Relaxed surfaces of YNiGa (Pnma)

Miller indices refer to the conventional cell with roughly a = 6.9 Å, b = 4.3 Å, c = 7.2 Å. A slab's termination, or an adsorbate's site, needn't be the most stable one. Unless it was free, the lattice is the bulk crystal's, which may come from another functional.

A (101) slab (8 Ga, 8 Ni and 8 Y atoms), relaxed in r2SCAN:
24
Lattice="4.2965 0 0 0 9.981 0 0 0 23.4547" pbc="T T F"
Y 1.074 4.204 7.826
Y 3.222 9.072 7.76
Ga 3.222 2.118 7.921
Ni 1.074 7.194 8.422
Ni 1.074 1.294 8.631
Ga 3.222 6.182 8.629
Ni 3.222 3.944 9.674
Ga 1.074 9.101 9.778
Ni 3.222 8.03 10.442
Ga 1.074 3.032 10.576
Y 3.222 0.986 10.718
Y 1.074 6.077 10.837
Y 3.222 3.904 12.618
Y 1.074 8.995 12.737
Ga 3.222 6.949 12.879
Ni 1.074 1.951 13.012
Ga 3.222 0.88 13.677
Ni 1.074 6.037 13.781
Ga 1.074 3.799 14.826
Ni 3.222 8.687 14.823
Ni 3.222 2.787 15.033
Ga 1.074 7.863 15.533
Y 3.222 5.777 15.628
Y 1.074 0.909 15.695

A (101) slab with H added as an adsorbate (16 Ga, 1 H, 16 Ni and 16 Y atoms), relaxed in r2SCAN with the first 24 atoms held:
49
Lattice="8.593 0 0 0 9.981 0 0 0 23.4547" pbc="T T F"
Y 3.222 9.072 6.51
Y 7.519 9.072 6.51
Y 1.074 4.204 6.576
Y 5.371 4.204 6.576
Ga 3.222 2.118 6.671
Ga 7.519 2.118 6.671
Ni 1.074 7.194 7.172
Ni 5.371 7.194 7.172
Ni 1.074 1.294 7.381
Ni 5.371 1.294 7.381
Ga 3.222 6.182 7.379
Ga 7.519 6.182 7.379
Ni 3.222 3.944 8.424
Ni 7.519 3.944 8.424
Ga 1.074 9.101 8.528
Ga 5.371 9.101 8.528
Ni 3.222 8.03 9.192
Ni 7.519 8.03 9.192
Ga 1.074 3.032 9.326
Ga 5.371 3.032 9.326
Y 3.222 0.986 9.468
Y 7.519 0.986 9.468
Y 1.074 6.077 9.587
Y 5.371 6.077 9.587
Y 3.222 3.909 11.377
Y 7.519 3.884 11.379
Y 1.092 9.003 11.499
Y 5.353 9.003 11.499
Ga 7.519 6.938 11.58
Ga 3.222 6.954 11.637
Ni 1.051 1.943 11.787
Ni 5.394 1.943 11.787
Ga 7.519 0.884 12.413
Ga 3.222 0.904 12.46
Ni 1.065 6.078 12.537
Ni 5.379 6.078 12.537
Ga 1.054 3.814 13.547
Ga 5.391 3.814 13.547
Ni 7.519 8.582 13.473
Ni 3.222 8.732 13.619
Ni 3.222 2.816 13.808
Ni 7.519 2.739 13.923
Ga 1.083 7.875 14.303
Ga 5.362 7.875 14.303
Y 3.222 5.772 14.38
Y 7.519 5.766 14.37
Y 1.04 0.919 14.496
Y 5.405 0.919 14.496
H 7.519 1.713 15.151

A (101) slab with H added as an adsorbate (16 Ga, 1 H, 16 Ni and 16 Y atoms), relaxed in r2SCAN with the first 24 atoms held:
49
Lattice="8.593 0 0 0 9.981 0 0 0 23.4547" pbc="T T F"
Y 3.222 9.072 6.51
Y 7.519 9.072 6.51
Y 1.074 4.204 6.576
Y 5.371 4.204 6.576
Ga 3.222 2.118 6.671
Ga 7.519 2.118 6.671
Ni 1.074 7.194 7.172
Ni 5.371 7.194 7.172
Ni 1.074 1.294 7.381
Ni 5.371 1.294 7.381
Ga 3.222 6.182 7.379
Ga 7.519 6.182 7.379
Ni 3.222 3.944 8.424
Ni 7.519 3.944 8.424
Ga 1.074 9.101 8.528
Ga 5.371 9.101 8.528
Ni 3.222 8.03 9.192
Ni 7.519 8.03 9.192
Ga 1.074 3.032 9.326
Ga 5.371 3.032 9.326
Y 3.222 0.986 9.468
Y 7.519 0.986 9.468
Y 1.074 6.077 9.587
Y 5.371 6.077 9.587
Y 3.228 3.889 11.376
Y 7.523 3.896 11.373
Y 1.067 8.986 11.482
Y 5.374 8.994 11.477
Ga 3.224 6.941 11.63
Ni 1.088 1.93 11.747
Ni 5.367 1.927 11.744
Ga 7.513 6.939 11.662
Ga 3.227 0.823 12.438
Ga 7.525 0.893 12.403
Ni 1.089 6.011 12.53
Ni 5.364 5.968 12.512
Ga 1.098 3.774 13.568
Ga 5.366 3.75 13.583
Ni 3.249 8.688 13.712
Ni 7.547 8.825 13.688
Ni 3.228 2.744 13.772
Ni 7.532 2.783 13.802
Ga 1.009 7.819 14.239
Ga 5.473 7.82 14.198
Y 5.403 0.864 14.448
Y 7.532 5.707 14.382
Y 3.245 5.79 14.359
Y 1.058 0.897 14.451
H 2.814 8.018 15.066

A (101) slab with N added as an adsorbate (16 Ga, 1 N, 16 Ni and 16 Y atoms), relaxed in r2SCAN with the first 24 atoms held:
49
Lattice="8.593 0 0 0 9.981 0 0 0 23.4547" pbc="T T F"
Y 3.222 9.072 6.51
Y 7.519 9.072 6.51
Y 1.074 4.204 6.576
Y 5.371 4.204 6.576
Ga 3.222 2.118 6.671
Ga 7.519 2.118 6.671
Ni 1.074 7.194 7.172
Ni 5.371 7.194 7.172
Ni 1.074 1.294 7.381
Ni 5.371 1.294 7.381
Ga 3.222 6.182 7.379
Ga 7.519 6.182 7.379
Ni 3.222 3.944 8.424
Ni 7.519 3.944 8.424
Ga 1.074 9.101 8.528
Ga 5.371 9.101 8.528
Ni 3.222 8.03 9.192
Ni 7.519 8.03 9.192
Ga 1.074 3.032 9.326
Ga 5.371 3.032 9.326
Y 3.222 0.986 9.468
Y 7.519 0.986 9.468
Y 1.074 6.077 9.587
Y 5.371 6.077 9.587
Y 3.222 3.857 11.38
Y 7.519 3.895 11.45
Y 1.082 8.984 11.477
Y 5.363 8.984 11.477
Ga 3.222 6.902 11.622
Ni 1.106 1.891 11.682
Ni 5.339 1.891 11.682
Ga 7.519 6.969 11.741
Ga 3.222 0.874 12.425
Ga 7.519 0.95 12.369
Ni 1.108 5.912 12.495
Ni 5.337 5.912 12.495
Ni 3.222 8.627 13.497
Ga 1.051 3.714 13.604
Ga 5.393 3.714 13.604
Ni 7.519 8.84 13.686
Ni 3.222 2.781 13.823
Ni 7.519 2.724 13.967
Ga 1.059 7.774 14.181
Ga 5.386 7.774 14.181
N 7.519 0.717 14.441
Y 3.222 5.705 14.368
Y 7.519 5.693 14.396
Y 1.099 0.837 14.535
Y 5.345 0.837 14.536

A (101) slab with N added as an adsorbate (16 Ga, 1 N, 16 Ni and 16 Y atoms), relaxed in r2SCAN with the first 24 atoms held:
49
Lattice="8.593 0 0 0 9.981 0 0 0 23.4547" pbc="T T F"
Y 3.222 9.072 6.51
Y 7.519 9.072 6.51
Y 1.074 4.204 6.576
Y 5.371 4.204 6.576
Ga 3.222 2.118 6.671
Ga 7.519 2.118 6.671
Ni 1.074 7.194 7.172
Ni 5.371 7.194 7.172
Ni 1.074 1.294 7.381
Ni 5.371 1.294 7.381
Ga 3.222 6.182 7.379
Ga 7.519 6.182 7.379
Ni 3.222 3.944 8.424
Ni 7.519 3.944 8.424
Ga 1.074 9.101 8.528
Ga 5.371 9.101 8.528
Ni 3.222 8.03 9.192
Ni 7.519 8.03 9.192
Ga 1.074 3.032 9.326
Ga 5.371 3.032 9.326
Y 3.222 0.986 9.468
Y 7.519 0.986 9.468
Y 1.074 6.077 9.587
Y 5.371 6.077 9.587
Y 3.174 3.898 11.39
Y 7.567 3.898 11.39
Y 1.074 8.968 11.481
Y 5.371 8.967 11.488
Ni 1.074 1.862 11.7
Ga 3.212 6.917 11.661
Ga 7.53 6.917 11.661
Ni 5.371 1.978 11.78
Ga 3.244 0.864 12.435
Ga 7.498 0.864 12.435
Ni 1.074 5.991 12.488
Ni 5.371 6.133 12.531
Ga 5.371 3.837 13.511
Ni 3.233 8.643 13.565
Ni 7.509 8.643 13.565
Ni 3.235 2.799 13.775
Ni 7.506 2.799 13.775
Ga 1.074 3.807 13.774
Ga 1.074 7.826 14.298
Ga 5.371 7.906 14.322
Y 1.074 0.863 14.398
Y 5.371 0.954 14.449
Y 3.244 5.755 14.53
Y 7.498 5.755 14.53
N 1.074 5.832 14.61

A (101) slab (12 Ga, 12 Ni and 12 Y atoms), relaxed in r2SCAN:
36
Lattice="4.2965 0 0 0 9.981 0 0 0 28.4405" pbc="T T F"
Y 1.074 4.194 7.789
Y 3.222 9.103 7.774
Ga 3.222 2.094 7.93
Ni 1.074 7.212 8.434
Ni 1.074 1.197 8.547
Ga 3.222 6.193 8.593
Ni 3.222 3.946 9.619
Ga 1.074 9.094 9.855
Ni 3.222 8.001 10.412
Ga 1.074 3.006 10.489
Y 3.222 0.956 10.757
Y 1.074 6.043 10.797
Y 3.222 3.856 12.603
Ni 1.074 1.888 12.77
Ga 3.222 6.934 12.789
Y 1.074 8.986 12.888
Ni 1.074 5.973 13.626
Ga 3.222 1.086 13.762
Ga 1.074 3.687 14.678
Ni 3.222 8.781 14.815
Y 3.222 5.768 15.552
Ni 3.222 2.885 15.671
Ga 1.074 7.82 15.652
Y 1.074 0.917 15.837
Y 3.222 8.711 17.644
Y 1.074 3.817 17.684
Ga 3.222 1.767 17.952
Ni 1.074 6.753 18.028
Ga 3.222 5.66 18.585
Ni 1.074 0.827 18.821
Ga 1.074 8.561 19.848
Ni 3.222 3.576 19.893
Ni 3.222 7.542 20.007
Ga 1.074 2.679 20.511
Y 3.222 0.579 20.652
Y 1.074 5.651 20.666

A (210) slab (16 Ga, 16 Ni and 16 Y atoms), relaxed in r2SCAN:
48
Lattice="7.2099 0 0 0 11.0217 0 0 0 25.2341" pbc="T T F"
Y 2.088 2.904 8.049
Y 1.517 8.415 8.049
Ni 0.826 0.389 8.145
Ni 2.779 5.899 8.145
Ga 0.504 5.453 8.385
Ga 3.101 10.964 8.385
Ga 6.513 2.133 8.88
Ga 4.302 7.643 8.88
Y 5.01 4.741 9.194
Y 5.805 10.252 9.194
Ni 4.224 1.758 9.479
Ni 6.59 7.269 9.479
Ni 0.604 3.77 10.296
Ni 3.001 9.281 10.296
Y 1.4 0.786 10.751
Y 2.205 6.297 10.751
Ga 2.977 3.313 10.908
Ga 0.628 8.823 10.908
Ga 4.179 0.063 11.537
Ga 6.636 5.574 11.537
Y 5.72 2.61 11.869
Y 5.094 8.121 11.869
Ni 4.238 5.077 12.141
Ni 6.577 10.588 12.141
Ni 2.972 1.622 13.093
Ni 0.633 7.133 13.093
Y 1.489 4.09 13.365
Y 2.115 9.601 13.365
Ga 0.574 1.126 13.697
Ga 3.031 6.637 13.697
Ga 4.233 3.387 14.326
Ga 6.582 8.898 14.326
Y 5.005 0.402 14.483
Y 5.81 5.913 14.483
Ni 6.606 2.93 14.938
Ni 4.208 8.441 14.938
Ni 2.985 4.941 15.755
Ni 0.62 10.452 15.755
Y 2.2 1.958 16.04
Y 1.405 7.469 16.04
Ga 0.697 4.567 16.354
Ga 2.908 10.078 16.354
Ga 6.706 1.247 16.849
Ga 4.109 6.758 16.849
Ni 4.431 0.8 17.089
Ni 6.384 6.311 17.089
Y 5.122 3.796 17.185
Y 5.693 9.306 17.185
